Relaxed structures from a DFT study of Mo at the coincidence interface of Ru(0001) with β-Si3N4(0001)

They can include metastable forms and reference structures, such as a clean host or a free molecule. Learned potentials proposed many of the starting structures, and made any amorphous part.

A periodic cell (MoN96Ru149Si72), relaxed in r2SCAN with the first 67 atoms held:
318
Lattice="13.5215 0 0 -6.7608 11.71 0 0 0 24.551" pbc="T T T"
Ru 2.24 0.791 0.638
Ru 4.955 5.45 0.638
Ru -3.128 5.488 0.618
Ru -0.438 5.472 0.638
Ru 6.314 7.772 0.618
Ru -3.189 10.163 0.618
Ru 4.944 0.763 0.735
Ru -0.457 0.888 0.662
Ru -1.814 3.144 0.735
Ru 6.22 3.066 0.662
Ru 9.002 3.11 0.68
Ru 7.588 5.405 0.707
Ru -1.715 7.775 0.707
Ru 0.995 7.759 0.662
Ru 3.627 7.806 0.735
Ru -0.434 10.147 0.68
Ru -5.877 10.243 0.707
Ru 4.95 10.166 0.68
Ru 7.614 0.785 0.839
Ru 10.392 0.82 0.839
Ru 3.578 3.05 0.823
Ru 0.849 3.183 0.823
Ru 2.329 5.48 0.823
Ru -4.508 7.808 0.788
Ru 2.273 10.108 0.839
N 11.282 1.07 21.818
N 2.063 1.39 21.819
N 6.953 1.432 21.818
N 4.525 4.998 21.819
N 0.169 5.326 21.819
N 8.827 5.316 21.804
N -2.257 8.893 21.804
N 2.044 9.211 21.818
N 6.948 9.215 21.804
Si 9.543 3.704 21.879
Si -1.563 5.524 21.944
Si 5.563 6.399 21.944
Si 5.194 9.401 21.879
Si -1.219 10.318 21.879
Si -4.003 11.5 21.944
N 4.497 0.027 22.009
Si 5.221 1.648 21.953
Si -1.186 2.462 21.953
N -2.228 3.9 22.009
Si 2.723 7.603 21.953
N 4.488 7.787 22.009
N 9.013 0.001 23.216
Si 10.805 0.17 23.215
Si 7.971 1.469 23.215
N 8.974 2.833 23.203
N 2.252 3.904 23.213
Si 8.375 6.158 23.232
N -4.508 7.808 23.184
Si -2.761 8.08 23.232
Si 7.904 9.185 23.232
Si 1.502 10.075 23.215
N -0.181 10.261 23.203
N 4.724 10.329 23.203
Si 1.597 2.174 23.281
Si 4.079 4.202 23.281
Si 1.082 5.337 23.281
N -0.166 2.264 23.372
N 4.882 2.631 23.372
N -2.109 6.414 23.38
N 6.606 6.427 23.38
N 2.041 6.818 23.372
N -4.501 10.583 23.38
Ru 10.339 3.922 2.736
Ru 4.986 8.603 2.736
Ru -1.804 10.901 2.737
Ru 0.916 1.545 2.782
Ru 3.596 1.51 2.808
Ru 6.29 1.57 2.788
Ru 11.735 1.58 2.789
Ru -0.491 3.939 2.808
Ru 2.252 3.905 2.823
Ru 4.969 3.927 2.779
Ru 7.65 3.891 2.763
Ru -1.827 6.237 2.842
Ru 0.879 6.245 2.781
Ru 9.012 6.203 2.757
Ru 3.658 6.265 2.807
Ru 6.313 6.271 2.842
Ru -3.116 8.609 2.757
Ru -0.431 8.588 2.764
Ru 2.259 8.568 2.786
Ru 7.625 8.614 2.757
Ru -4.487 10.916 2.841
Ru 6.3 10.946 2.762
Ru 8.994 1.583 2.864
Ru 0.894 10.903 2.864
Ru 3.633 10.94 2.863
Ru 2.253 0.78 4.905
Ru 4.959 0.773 4.936
Ru 7.645 0.78 4.934
Ru 10.368 0.795 4.932
Ru 13.063 0.784 4.917
Ru 0.888 3.119 4.94
Ru 3.616 3.114 4.924
Ru 6.31 3.122 4.928
Ru 9.012 3.144 4.923
Ru 11.704 3.12 4.93
Ru -0.451 5.473 4.904
Ru 2.25 5.482 4.922
Ru 4.961 5.464 4.91
Ru 7.664 5.458 4.906
Ru 10.356 5.454 4.92
Ru -4.509 7.808 4.905
Ru -1.802 7.818 4.903
Ru 0.901 7.807 4.927
Ru 3.609 7.818 4.934
Ru 6.303 7.819 4.921
Ru -3.143 10.146 4.921
Ru -0.472 10.142 4.925
Ru 2.26 10.137 4.933
Ru 4.971 10.134 4.923
Ru 7.65 10.151 4.903
Ru 9.019 6.264 7.047
Ru -3.172 8.586 7.046
Ru 7.673 8.579 7.047
Ru 0.903 1.559 7.088
Ru 3.605 1.586 7.098
Ru 6.315 1.585 7.091
Ru 9.019 1.566 7.089
Ru 11.741 1.556 7.089
Ru -0.444 3.898 7.088
Ru 2.263 3.912 7.052
Ru 4.955 3.901 7.093
Ru 7.67 3.905 7.068
Ru 10.373 3.89 7.073
Ru 0.908 6.244 7.094
Ru 3.587 6.243 7.097
Ru 6.316 6.243 7.082
Ru -1.802 6.257 7.081
Ru -0.454 8.599 7.067
Ru 2.235 8.584 7.09
Ru 4.943 8.59 7.071
Ru -4.513 10.929 7.084
Ru -1.795 10.945 7.072
Ru 0.897 10.937 7.088
Ru 3.603 10.927 7.088
Ru 6.302 10.926 7.065
Ru 10.35 5.473 9.148
Ru 13.077 0.744 9.24
Ru 2.259 0.796 9.169
Ru 7.663 0.794 9.217
Ru 10.377 0.772 9.215
Ru 4.963 0.855 9.213
Ru -1.759 3.075 9.214
Ru 9.01 3.115 9.214
Ru 6.335 3.164 9.25
Ru -0.433 5.472 9.167
Ru 4.94 5.452 9.163
Ru 7.725 5.459 9.155
Ru 0.86 7.808 9.249
Ru 3.544 7.785 9.213
Ru 6.32 7.818 9.151
Ru 9.012 7.809 9.235
Ru -1.833 7.87 9.155
Ru -3.151 10.129 9.153
Ru 2.236 10.147 9.216
Ru 4.941 10.144 9.21
Ru 7.621 10.099 9.153
Ru -0.445 10.159 9.209
Mo 0.908 3.089 9.294
Ru 3.647 3.14 9.273
Ru 2.224 5.494 9.267
Ru -1.847 6.283 11.115
Ru 6.361 6.267 11.112
Ru -4.518 10.868 11.118
Ru 10.486 3.919 11.22
Ru 4.901 8.472 11.226
Ru -1.871 11.037 11.22
Ru 11.731 1.425 11.29
Ru 9.04 1.508 11.267
Ru 6.432 1.644 11.288
Ru 2.252 3.905 11.282
Ru 7.689 4.009 11.338
Ru 9.044 6.193 11.311
Ru -3.119 8.64 11.318
Ru -0.551 8.575 11.327
Ru 7.599 8.597 11.313
Ru 2.131 8.657 11.289
Ru 3.546 10.938 11.264
Ru 6.378 10.858 11.316
Ru 0.929 10.979 11.265
Ru 0.966 1.474 11.372
Ru 3.564 1.663 11.387
Ru -0.376 3.909 11.371
Ru 4.982 3.996 11.361
Ru 0.823 6.216 11.357
Ru 3.549 6.172 11.379
N 2.118 1.398 13.232
N 4.513 5.029 13.227
N 0.162 5.301 13.227
N 8.666 5.284 13.227
N -2.148 8.767 13.228
N 7.01 9.364 13.232
N 11.306 1.211 13.324
N 6.82 1.384 13.322
Si 5.11 1.55 13.331
Si -1.212 2.603 13.336
Si 9.382 3.723 13.315
Si -1.573 5.586 13.284
Si 5.633 6.383 13.285
Si 2.87 7.556 13.333
N 2.159 9.118 13.324
Si 5.303 9.533 13.314
Si -1.15 10.164 13.312
Si -4.046 11.454 13.287
N 11.145 3.976 13.359
N 4.638 7.881 13.361
N -2.25 11.563 13.359
N 2.258 3.908 14.523
N 9.015 0 14.554
Si 10.766 0.255 14.629
Si 7.919 1.389 14.628
Si 1.575 2.298 14.623
Si 3.994 4.116 14.621
Si 1.208 5.306 14.622
Si 8.282 6.205 14.641
N -4.503 7.806 14.58
Si -2.749 7.97 14.641
Si 8 9.244 14.643
Si 1.601 10.066 14.629
N -0.173 2.517 14.727
N 4.673 2.493 14.726
N 8.937 2.829 14.71
N -2.04 6.39 14.746
N 6.559 6.383 14.748
N 2.274 6.704 14.727
N -0.155 10.225 14.709
N 4.748 10.366 14.709
N -4.51 10.649 14.748
N 4.52 0.003 16.113
N 11.27 1.057 16.116
N 2.025 1.433 16.101
N 6.974 1.425 16.116
Si 5.224 1.624 16.144
Si -1.203 2.473 16.145
Si 9.501 3.711 16.12
N 11.267 3.894 16.113
N 4.513 4.941 16.099
N 0.231 5.342 16.099
N 8.785 5.329 16.092
Si -1.531 5.509 16.145
Si 5.54 6.382 16.146
Si 2.748 7.616 16.145
N 4.504 7.817 16.113
N -2.243 8.845 16.092
N 2.044 9.231 16.116
N 6.987 9.247 16.093
Si 5.229 9.437 16.119
Si -1.2 10.274 16.119
Si -4.001 11.533 16.146
N 9.016 0.001 17.532
Si 10.773 0.195 17.54
Si 7.969 1.426 17.54
Si 1.541 2.289 17.541
N 2.255 3.905 17.523
Si 4.012 4.094 17.539
Si 1.213 5.332 17.54
Si 8.298 6.192 17.529
N -4.505 7.808 17.52
Si -2.748 7.994 17.529
Si 7.976 9.237 17.53
Si 1.544 10.092 17.54
N -0.218 2.46 17.584
N 4.742 2.485 17.582
N 8.998 2.867 17.556
N -2.014 6.381 17.578
N 6.535 6.362 17.579
N 2.241 6.769 17.583
N -0.218 10.262 17.555
N 4.746 10.294 17.555
N -4.517 10.679 17.58
N 4.505 0.003 19.03
N 11.287 1.037 18.982
N 2.018 1.423 18.985
N 6.982 1.452 18.982
Si 5.221 1.621 19.027
Si -1.207 2.477 19.027
Si 9.514 3.716 18.99
N -2.25 3.905 19.03
N 4.521 4.941 18.984
N 0.223 5.35 18.983
N 8.777 5.326 18.968
Si -1.537 5.521 19.023
Si 5.549 6.379 19.023
Si 2.748 7.616 19.028
N 4.507 7.805 19.03
N -2.238 8.842 18.968
N 2.014 9.225 18.982
N 6.985 9.255 18.968
Si 5.222 9.422 18.99
Si -1.212 10.286 18.99
Si -4.011 11.524 19.024
N 9.014 0.001 20.44
Si 10.777 0.181 20.408
Si 7.976 1.437 20.408
Si 1.539 2.287 20.419
N 9.018 2.867 20.42
N 2.253 3.905 20.442
Si 4.011 4.095 20.418
Si 1.209 5.332 20.419
Si 8.297 6.195 20.397
N -4.508 7.808 20.418
Si -2.752 7.993 20.397
Si 7.976 9.235 20.398
Si 1.528 10.094 20.408
N -0.231 10.281 20.42
N 4.733 10.274 20.42
N -0.216 2.463 20.471
N 4.736 2.487 20.471
N -2.029 6.383 20.467
N 6.541 6.374 20.467
N 2.24 6.763 20.471
N -4.512 10.667 20.467

A periodic cell (MoN96Ru149Si72), relaxed in r2SCAN with the first 67 atoms held:
318
Lattice="13.5215 0 0 -6.7608 11.71 0 0 0 24.551" pbc="T T T"
Ru 2.24 0.791 0.638
Ru 4.955 5.45 0.638
Ru -3.128 5.488 0.618
Ru -0.438 5.472 0.638
Ru 6.314 7.772 0.618
Ru -3.189 10.163 0.618
Ru 4.944 0.763 0.735
Ru -0.457 0.888 0.662
Ru -1.814 3.144 0.735
Ru 6.22 3.066 0.662
Ru 9.002 3.11 0.68
Ru 7.588 5.405 0.707
Ru -1.715 7.775 0.707
Ru 0.995 7.759 0.662
Ru 3.627 7.806 0.735
Ru -0.434 10.147 0.68
Ru -5.877 10.243 0.707
Ru 4.95 10.166 0.68
Ru 7.614 0.785 0.839
Ru 10.392 0.82 0.839
Ru 3.578 3.05 0.823
Ru 0.849 3.183 0.823
Ru 2.329 5.48 0.823
Ru -4.508 7.808 0.788
Ru 2.273 10.108 0.839
N 11.282 1.07 21.818
N 2.063 1.39 21.819
N 6.953 1.432 21.818
N 4.525 4.998 21.819
N 0.169 5.326 21.819
N 8.827 5.316 21.804
N -2.257 8.893 21.804
N 2.044 9.211 21.818
N 6.948 9.215 21.804
Si 9.543 3.704 21.879
Si -1.563 5.524 21.944
Si 5.563 6.399 21.944
Si 5.194 9.401 21.879
Si -1.219 10.318 21.879
Si -4.003 11.5 21.944
N 4.497 0.027 22.009
Si 5.221 1.648 21.953
Si -1.186 2.462 21.953
N -2.228 3.9 22.009
Si 2.723 7.603 21.953
N 4.488 7.787 22.009
N 9.013 0.001 23.216
Si 10.805 0.17 23.215
Si 7.971 1.469 23.215
N 8.974 2.833 23.203
N 2.252 3.904 23.213
Si 8.375 6.158 23.232
N -4.508 7.808 23.184
Si -2.761 8.08 23.232
Si 7.904 9.185 23.232
Si 1.502 10.075 23.215
N -0.181 10.261 23.203
N 4.724 10.329 23.203
Si 1.597 2.174 23.281
Si 4.079 4.202 23.281
Si 1.082 5.337 23.281
N -0.166 2.264 23.372
N 4.882 2.631 23.372
N -2.109 6.414 23.38
N 6.606 6.427 23.38
N 2.041 6.818 23.372
N -4.501 10.583 23.38
Ru 10.34 3.92 2.738
Ru 4.985 8.601 2.736
Ru -1.804 10.9 2.737
Ru 0.916 1.542 2.778
Ru 3.596 1.508 2.807
Ru 6.288 1.57 2.787
Ru 11.732 1.577 2.792
Ru -0.492 3.94 2.807
Ru 2.253 3.905 2.82
Ru 4.968 3.926 2.78
Ru 7.649 3.891 2.762
Ru -1.826 6.236 2.845
Ru 0.878 6.245 2.78
Ru 9.012 6.202 2.758
Ru 3.657 6.265 2.809
Ru 6.313 6.27 2.842
Ru -3.116 8.608 2.758
Ru -0.432 8.587 2.764
Ru 2.258 8.566 2.786
Ru 7.625 8.612 2.757
Ru -4.487 10.916 2.844
Ru 6.301 10.947 2.765
Ru 8.995 1.581 2.867
Ru 0.894 10.902 2.865
Ru 3.633 10.942 2.864
Ru 2.251 0.777 4.91
Ru 4.958 0.771 4.935
Ru 7.643 0.775 4.929
Ru 10.368 0.794 4.944
Ru 13.068 0.778 4.919
Ru 0.885 3.115 4.923
Ru 3.616 3.115 4.927
Ru 6.308 3.119 4.926
Ru 9.017 3.146 4.918
Ru 11.703 3.125 4.93
Ru -0.453 5.47 4.91
Ru 2.251 5.479 4.927
Ru 4.961 5.463 4.911
Ru 7.663 5.458 4.906
Ru 10.355 5.452 4.923
Ru -1.801 7.814 4.904
Ru 0.9 7.804 4.927
Ru 3.607 7.816 4.934
Ru 6.303 7.817 4.921
Ru 9.013 7.806 4.905
Ru -3.144 10.145 4.922
Ru -0.472 10.139 4.925
Ru 2.256 10.135 4.927
Ru 4.976 10.134 4.919
Ru 7.65 10.148 4.905
Ru 2.252 3.904 7.044
Ru 9.019 6.262 7.047
Ru -3.171 8.584 7.047
Ru 7.674 8.574 7.045
Ru 0.902 1.567 7.093
Ru 3.611 1.583 7.093
Ru 6.314 1.582 7.094
Ru 9.01 1.566 7.091
Ru 11.746 1.555 7.095
Ru -0.435 3.891 7.096
Ru 4.954 3.9 7.091
Ru 7.671 3.902 7.072
Ru 10.373 3.88 7.076
Ru 0.908 6.245 7.09
Ru 3.587 6.241 7.094
Ru 6.316 6.24 7.08
Ru -1.801 6.254 7.081
Ru -0.453 8.594 7.067
Ru 2.236 8.581 7.094
Ru 4.943 8.59 7.075
Ru -4.512 10.928 7.082
Ru -1.796 10.945 7.073
Ru 0.902 10.936 7.088
Ru 3.605 10.915 7.084
Ru 6.298 10.926 7.069
Ru -0.414 0.737 9.247
Ru 2.258 0.806 9.162
Ru 7.649 0.784 9.226
Mo 10.376 0.778 9.231
Ru 4.955 0.855 9.216
Ru -1.747 3.095 9.216
Ru 9.015 3.121 9.221
Ru 6.323 3.159 9.248
Ru -0.425 5.462 9.163
Ru 4.939 5.452 9.164
Ru 7.718 5.463 9.156
Ru 10.349 5.463 9.15
Ru -4.507 7.807 9.234
Ru 0.856 7.797 9.249
Ru 3.538 7.775 9.213
Ru 6.323 7.808 9.152
Ru -1.83 7.864 9.154
Ru -3.154 10.131 9.15
Ru 2.226 10.14 9.223
Ru 4.957 10.146 9.221
Ru 7.62 10.095 9.152
Ru -0.445 10.156 9.21
Ru 0.903 3.091 9.263
Ru 3.633 3.141 9.266
Ru 2.222 5.481 9.265
Ru -1.843 6.277 11.111
Ru 6.359 6.265 11.118
Ru -4.518 10.879 11.11
Ru 10.498 3.908 11.226
Ru 4.899 8.461 11.221
Ru -1.876 11.036 11.222
Ru 11.734 1.426 11.295
Ru 9.044 1.51 11.288
Ru 6.424 1.643 11.29
Ru 2.25 3.901 11.262
Ru 7.68 4.008 11.33
Ru 9.04 6.191 11.309
Ru -3.119 8.639 11.312
Ru -0.553 8.564 11.326
Ru 2.126 8.644 11.29
Ru 7.6 8.591 11.311
Ru 3.553 10.934 11.281
Ru 6.379 10.855 11.329
Ru 0.93 10.974 11.271
Ru 0.975 1.512 11.354
Ru 3.568 1.659 11.384
Ru -0.342 3.899 11.384
Ru 4.973 3.992 11.358
Ru 0.823 6.216 11.359
Ru 3.541 6.165 11.381
N 2.098 1.389 13.225
N 4.505 5.03 13.226
N 0.147 5.296 13.226
N 8.661 5.287 13.227
N -2.157 8.767 13.228
N 7.002 9.37 13.226
N 11.291 1.217 13.321
N 6.811 1.388 13.323
Si 5.101 1.55 13.334
Si -1.219 2.611 13.33
Si 9.373 3.727 13.314
Si -1.586 5.59 13.285
Si 5.624 6.385 13.287
Si 2.862 7.555 13.333
N 2.146 9.115 13.324
Si 5.293 9.537 13.309
Si -1.159 10.163 13.312
Si -4.053 11.45 13.283
N 11.134 3.98 13.364
N 4.63 7.884 13.363
N -2.258 11.563 13.359
N 2.249 3.904 14.521
N 9.006 0.001 14.551
Si 10.757 0.258 14.628
Si 7.911 1.391 14.628
Si 1.563 2.295 14.619
Si 3.985 4.116 14.621
Si 1.198 5.303 14.621
Si 8.275 6.207 14.641
N 9.009 7.808 14.579
Si -2.758 7.972 14.641
Si 7.991 9.245 14.64
Si 1.593 10.065 14.628
N -0.182 2.517 14.725
N 4.663 2.493 14.728
N 8.928 2.831 14.709
N -2.049 6.393 14.747
N 6.552 6.384 14.748
N 2.266 6.701 14.727
N -0.163 10.227 14.709
N 4.74 10.368 14.707
N -4.517 10.649 14.746
N 4.513 0.003 16.113
N 11.262 1.058 16.115
N 2.018 1.432 16.098
N 6.968 1.425 16.116
Si 5.217 1.625 16.145
Si -1.21 2.474 16.144
Si 9.494 3.712 16.119
N 11.26 3.895 16.113
N 4.506 4.941 16.099
N 0.224 5.341 16.099
N 8.778 5.33 16.092
Si -1.538 5.51 16.145
Si 5.533 6.383 16.146
Si 2.74 7.615 16.144
N 4.496 7.817 16.113
N -2.25 8.847 16.092
N 2.037 9.231 16.115
N 6.98 9.248 16.091
Si 5.221 9.438 16.117
Si -1.207 10.275 16.119
Si -4.008 11.532 16.144
N 9.01 0.001 17.53
Si 10.768 0.195 17.539
Si 7.964 1.426 17.539
Si 1.535 2.288 17.539
N 2.25 3.905 17.522
Si 4.007 4.094 17.54
Si 1.208 5.332 17.539
Si 8.293 6.192 17.529
N 9.011 7.808 17.519
Si -2.753 7.995 17.529
Si 7.97 9.238 17.528
Si 1.539 10.092 17.539
N -0.223 2.46 17.582
N 4.737 2.485 17.583
N 8.993 2.867 17.555
N -2.018 6.382 17.579
N 6.53 6.363 17.579
N 2.236 6.768 17.582
N -0.223 10.263 17.555
N 4.741 10.294 17.554
N -4.522 10.679 17.578
N 4.502 0.003 19.029
N 11.284 1.037 18.982
N 2.015 1.423 18.983
N 6.979 1.452 18.982
Si 5.218 1.621 19.028
Si -1.21 2.477 19.027
Si 9.51 3.716 18.99
N -2.253 3.905 19.03
N 4.518 4.941 18.984
N 0.22 5.35 18.984
N 8.774 5.326 18.967
Si -1.54 5.521 19.023
Si 5.546 6.38 19.023
Si 2.745 7.616 19.027
N 4.504 7.805 19.029
N -2.242 8.843 18.968
N 2.011 9.225 18.981
N 6.981 9.255 18.968
Si 5.218 9.422 18.989
Si -1.215 10.286 18.99
Si -4.014 11.524 19.023
N 9.012 0.001 20.44
Si 10.775 0.181 20.408
Si 7.975 1.437 20.408
Si 1.538 2.287 20.418
N 9.017 2.867 20.42
N 2.252 3.905 20.442
Si 4.01 4.095 20.419
Si 1.208 5.332 20.418
Si 8.296 6.195 20.397
N -4.509 7.808 20.418
Si -2.754 7.993 20.398
Si 7.974 9.235 20.397
Si 1.527 10.094 20.408
N -0.232 10.281 20.42
N 4.732 10.274 20.42
N -0.218 2.463 20.47
N 4.734 2.487 20.471
N -2.031 6.383 20.467
N 6.539 6.375 20.467
N 2.238 6.764 20.471
N -4.514 10.667 20.467

A periodic cell (MoN96Ru149Si72), relaxed in r2SCAN with the first 67 atoms held:
318
Lattice="13.5215 0 0 -6.7608 11.71 0 0 0 24.551" pbc="T T T"
Ru 2.24 0.791 0.638
Ru 4.955 5.45 0.638
Ru -3.128 5.488 0.618
Ru -0.438 5.472 0.638
Ru 6.314 7.772 0.618
Ru -3.189 10.163 0.618
Ru 4.944 0.763 0.735
Ru -0.457 0.888 0.662
Ru -1.814 3.144 0.735
Ru 6.22 3.066 0.662
Ru 9.002 3.11 0.68
Ru 7.588 5.405 0.707
Ru -1.715 7.775 0.707
Ru 0.995 7.759 0.662
Ru 3.627 7.806 0.735
Ru -0.434 10.147 0.68
Ru -5.877 10.243 0.707
Ru 4.95 10.166 0.68
Ru 7.614 0.785 0.839
Ru 10.392 0.82 0.839
Ru 3.578 3.05 0.823
Ru 0.849 3.183 0.823
Ru 2.329 5.48 0.823
Ru -4.508 7.808 0.788
Ru 2.273 10.108 0.839
N 11.282 1.07 21.818
N 2.063 1.39 21.819
N 6.953 1.432 21.818
N 4.525 4.998 21.819
N 0.169 5.326 21.819
N 8.827 5.316 21.804
N -2.257 8.893 21.804
N 2.044 9.211 21.818
N 6.948 9.215 21.804
Si 9.543 3.704 21.879
Si -1.563 5.524 21.944
Si 5.563 6.399 21.944
Si 5.194 9.401 21.879
Si -1.219 10.318 21.879
Si -4.003 11.5 21.944
N 4.497 0.027 22.009
Si 5.221 1.648 21.953
Si -1.186 2.462 21.953
N -2.228 3.9 22.009
Si 2.723 7.603 21.953
N 4.488 7.787 22.009
N 9.013 0.001 23.216
Si 10.805 0.17 23.215
Si 7.971 1.469 23.215
N 8.974 2.833 23.203
N 2.252 3.904 23.213
Si 8.375 6.158 23.232
N -4.508 7.808 23.184
Si -2.761 8.08 23.232
Si 7.904 9.185 23.232
Si 1.502 10.075 23.215
N -0.181 10.261 23.203
N 4.724 10.329 23.203
Si 1.597 2.174 23.281
Si 4.079 4.202 23.281
Si 1.082 5.337 23.281
N -0.166 2.264 23.372
N 4.882 2.631 23.372
N -2.109 6.414 23.38
N 6.606 6.427 23.38
N 2.041 6.818 23.372
N -4.501 10.583 23.38
Ru 10.34 3.921 2.738
Ru 4.984 8.605 2.74
Ru -1.804 10.9 2.737
Ru 0.916 1.543 2.778
Ru 3.596 1.509 2.807
Ru 6.289 1.57 2.789
Ru 11.734 1.577 2.79
Ru -0.493 3.94 2.808
Ru 2.254 3.905 2.82
Ru 4.968 3.926 2.78
Ru 7.65 3.891 2.763
Ru -1.827 6.236 2.845
Ru 0.878 6.245 2.78
Ru 9.012 6.202 2.757
Ru 3.657 6.264 2.808
Ru 6.313 6.268 2.841
Ru -3.116 8.608 2.758
Ru -0.432 8.588 2.764
Ru 2.259 8.568 2.788
Ru 7.624 8.615 2.759
Ru -4.485 10.917 2.841
Ru 6.299 10.946 2.767
Ru 8.993 1.585 2.862
Ru 0.892 10.903 2.861
Ru 3.635 10.939 2.864
Ru 2.248 0.777 4.908
Ru 4.959 0.772 4.935
Ru 7.646 0.779 4.933
Ru 10.37 0.798 4.928
Ru 13.062 0.787 4.921
Ru 0.887 3.119 4.925
Ru 3.616 3.115 4.927
Ru 6.308 3.121 4.927
Ru 9.012 3.145 4.925
Ru 11.707 3.122 4.936
Ru -0.454 5.469 4.91
Ru 2.252 5.479 4.927
Ru 4.961 5.465 4.909
Ru 7.665 5.456 4.906
Ru 10.354 5.454 4.923
Ru -1.802 7.816 4.905
Ru 0.901 7.806 4.927
Ru 3.602 7.817 4.93
Ru 6.307 7.819 4.915
Ru 9.011 7.808 4.906
Ru -3.143 10.146 4.921
Ru -0.473 10.142 4.925
Ru 2.259 10.133 4.924
Ru 4.972 10.136 4.938
Ru 7.651 10.145 4.897
Ru 2.255 3.905 7.043
Ru 9.019 6.262 7.046
Ru -3.171 8.587 7.047
Ru 11.736 1.544 7.097
Ru 0.899 1.569 7.092
Ru 3.609 1.583 7.095
Ru 6.315 1.583 7.092
Ru 9.02 1.564 7.092
Ru -0.436 3.893 7.094
Ru 4.953 3.903 7.092
Ru 7.669 3.901 7.068
Ru 10.373 3.888 7.072
Ru 0.907 6.245 7.09
Ru 3.587 6.24 7.096
Ru 6.319 6.24 7.082
Ru -1.801 6.255 7.08
Ru -0.454 8.598 7.067
Ru 2.24 8.585 7.094
Ru 4.944 8.584 7.076
Ru 7.669 8.58 7.053
Ru -4.512 10.926 7.083
Ru -1.795 10.947 7.071
Ru 0.897 10.935 7.088
Ru 3.598 10.932 7.097
Ru 6.312 10.93 7.069
Ru 10.352 5.469 9.149
Ru -0.431 0.759 9.249
Ru 2.248 0.806 9.16
Ru 7.661 0.796 9.218
Ru 10.374 0.786 9.225
Ru 4.962 0.854 9.212
Ru -1.746 3.084 9.213
Ru 9.011 3.117 9.217
Ru 6.324 3.161 9.249
Ru 7.728 5.449 9.155
Ru -0.432 5.458 9.162
Ru 4.938 5.451 9.166
Ru 0.859 7.805 9.247
Ru 3.531 7.774 9.216
Ru 6.33 7.805 9.157
Ru 9.013 7.806 9.236
Ru -1.83 7.863 9.152
Ru -3.145 10.137 9.153
Ru 2.226 10.141 9.22
Ru 7.628 10.095 9.163
Ru -0.455 10.159 9.212
Mo 4.94 10.151 9.246
Ru 0.904 3.099 9.263
Ru 3.632 3.141 9.266
Ru 2.217 5.474 9.266
Ru 6.367 6.25 11.12
Ru -1.842 6.279 11.111
Ru -4.51 10.885 11.11
Ru 10.498 3.914 11.223
Ru 4.901 8.43 11.235
Ru -1.874 11.041 11.226
Ru 11.726 1.419 11.293
Ru 9.035 1.519 11.27
Ru 6.428 1.64 11.289
Ru 2.252 3.899 11.265
Ru 7.687 4 11.337
Ru 9.044 6.189 11.309
Ru -3.115 8.641 11.31
Ru -0.55 8.568 11.323
Ru 7.596 8.593 11.308
Ru 2.129 8.651 11.288
Ru 3.54 10.935 11.286
Ru 0.92 10.974 11.263
Ru 0.971 1.511 11.353
Ru 3.562 1.653 11.381
Ru -0.347 3.903 11.383
Ru 4.97 3.989 11.36
Ru 0.82 6.218 11.356
Ru 3.538 6.154 11.387
Ru 6.395 10.864 11.361
N 2.098 1.389 13.225
N 4.508 5.033 13.227
N 0.148 5.296 13.223
N 8.662 5.289 13.226
N -2.156 8.769 13.228
N 6.998 9.383 13.223
N 11.305 1.216 13.325
N 6.815 1.387 13.323
Si 5.105 1.553 13.331
Si -1.216 2.614 13.329
Si 9.373 3.727 13.312
Si -1.586 5.592 13.284
Si 5.625 6.391 13.287
Si 2.868 7.558 13.331
N 2.164 9.128 13.321
Si 5.287 9.546 13.306
Si -1.156 10.163 13.313
Si -4.049 11.452 13.285
N 11.135 3.98 13.36
N 4.634 7.891 13.377
N -2.254 11.566 13.362
N 9.011 0.005 14.55
N 2.251 3.907 14.52
Si 10.762 0.261 14.631
Si 7.914 1.393 14.628
Si 1.566 2.297 14.619
Si 3.987 4.119 14.62
Si 1.2 5.305 14.618
Si 8.275 6.209 14.64
N 9.008 7.811 14.576
Si -2.759 7.975 14.64
Si 7.989 9.25 14.637
Si 1.599 10.07 14.627
N -0.18 2.521 14.724
N 4.666 2.495 14.726
N 8.931 2.833 14.709
N -2.049 6.394 14.746
N 6.553 6.386 14.748
N 2.264 6.707 14.724
N -0.158 10.227 14.708
N 4.74 10.372 14.71
N -4.515 10.651 14.747
N 4.516 0.004 16.112
N 11.265 1.062 16.117
N 2.02 1.434 16.098
N 6.97 1.427 16.115
Si 5.219 1.626 16.144
Si -1.208 2.477 16.143
Si 9.496 3.714 16.118
N 11.262 3.897 16.112
N 4.508 4.943 16.099
N 0.225 5.344 16.097
N 8.78 5.332 16.091
Si -1.537 5.512 16.144
Si 5.534 6.385 16.146
Si 2.741 7.618 16.144
N 4.497 7.818 16.117
N -2.249 8.848 16.091
N 2.04 9.234 16.114
N 6.98 9.25 16.09
Si 5.221 9.439 16.117
Si -1.204 10.276 16.118
Si -4.006 11.534 16.145
N 9.012 0.003 17.53
Si 10.769 0.197 17.54
Si 7.966 1.428 17.539
Si 1.537 2.29 17.539
N 2.251 3.906 17.521
Si 4.008 4.095 17.539
Si 1.209 5.333 17.538
Si 8.294 6.194 17.529
N -4.51 7.809 17.518
Si -2.752 7.996 17.529
Si 7.971 9.239 17.527
Si 1.541 10.094 17.539
N -0.222 2.462 17.582
N 4.739 2.486 17.582
N 8.994 2.869 17.554
N -2.017 6.384 17.578
N 6.531 6.364 17.579
N 2.236 6.77 17.582
N -0.222 10.264 17.554
N 4.742 10.296 17.555
N -4.521 10.681 17.578
N 4.503 0.004 19.029
N 11.285 1.038 18.982
N 2.015 1.424 18.983
N 6.979 1.453 18.982
Si 5.219 1.622 19.027
Si -1.209 2.478 19.027
Si 9.511 3.717 18.989
N -2.253 3.906 19.029
N 4.518 4.942 18.984
N 8.775 5.327 18.967
N 0.221 5.351 18.983
Si -1.539 5.522 19.023
Si 5.546 6.38 19.023
Si 2.746 7.617 19.027
N 4.504 7.806 19.03
N -2.241 8.844 18.968
N 2.012 9.226 18.981
N 6.982 9.256 18.967
Si 5.219 9.423 18.989
Si -1.214 10.287 18.989
Si -4.013 11.524 19.023
N 9.013 0.002 20.439
Si 10.776 0.182 20.408
Si 7.975 1.438 20.408
Si 1.538 2.287 20.418
N 9.017 2.868 20.419
N 2.252 3.905 20.442
Si 4.01 4.095 20.418
Si 1.208 5.332 20.418
Si 8.296 6.196 20.397
N -4.509 7.808 20.417
Si -2.754 7.994 20.397
Si 7.974 9.236 20.396
Si 1.527 10.095 20.408
N -0.232 10.282 20.42
N 4.732 10.275 20.42
N -0.217 2.464 20.471
N 4.735 2.487 20.471
N -2.03 6.383 20.467
N 6.539 6.375 20.467
N 2.239 6.764 20.47
N -4.513 10.667 20.466
